Relaxed structures: Pm-3m PrHg(110) on F-43m BN(110)

4 cells of PrHg(110) on 9 of BN(110), with [001] along [1-1-4]; the film is strained by +0.1% and +0.1% in the plane and +0.0% along its normal. The learned potential PET-MAD placed the film on the substrate, for up to three pairs of terminations. DFT then relaxed up to 6 Å on each side of the interface, with the rest of the substrate held and the rest of the film rigid, and the same atoms of each slab alone.

The strained slab of Pm-3m PrHg(110) alone (20 Hg and 20 Pr atoms), relaxed in r2SCAN+rVV10:
40
Lattice="2.5531 7.2211 0 -10.2122 3.6106 0 0 0 25.6" pbc="T T F"
Pr -1.825 1.271 7.469
Pr -6.958 3.086 7.481
Hg -3.76 3.969 7.499
Pr -0.576 4.891 7.481
Hg -8.855 5.806 7.499
Pr -5.652 6.687 7.469
Hg -2.472 7.611 7.5
Hg -7.59 9.385 7.497
Hg -1.207 3.088 10.034
Hg -6.318 4.888 10.033
Hg 0.065 6.693 10.033
Hg -5.036 8.505 10.034
Pr -4.385 2.177 10.125
Pr -9.515 3.989 10.112
Pr -3.132 5.794 10.114
Pr -8.214 7.593 10.123
Pr -1.845 1.278 12.804
Pr -6.951 3.083 12.804
Hg -3.76 3.986 12.804
Pr -0.568 4.888 12.804
Hg -8.866 5.791 12.804
Pr -5.674 6.694 12.804
Hg -2.483 7.596 12.804
Hg -7.589 9.402 12.804
Pr -4.395 2.176 15.519
Pr -9.501 3.982 15.519
Pr -3.119 5.787 15.519
Pr -8.225 7.592 15.519
Hg -1.196 3.088 15.749
Hg -6.303 4.894 15.749
Hg 0.08 6.699 15.749
Hg -5.026 8.504 15.749
Hg -3.755 3.99 18.243
Hg -8.862 5.796 18.243
Hg -2.479 7.601 18.243
Hg -7.585 9.406 18.243
Pr -1.842 1.28 18.424
Pr -6.948 3.085 18.424
Pr -0.565 4.89 18.424
Pr -5.671 6.696 18.424
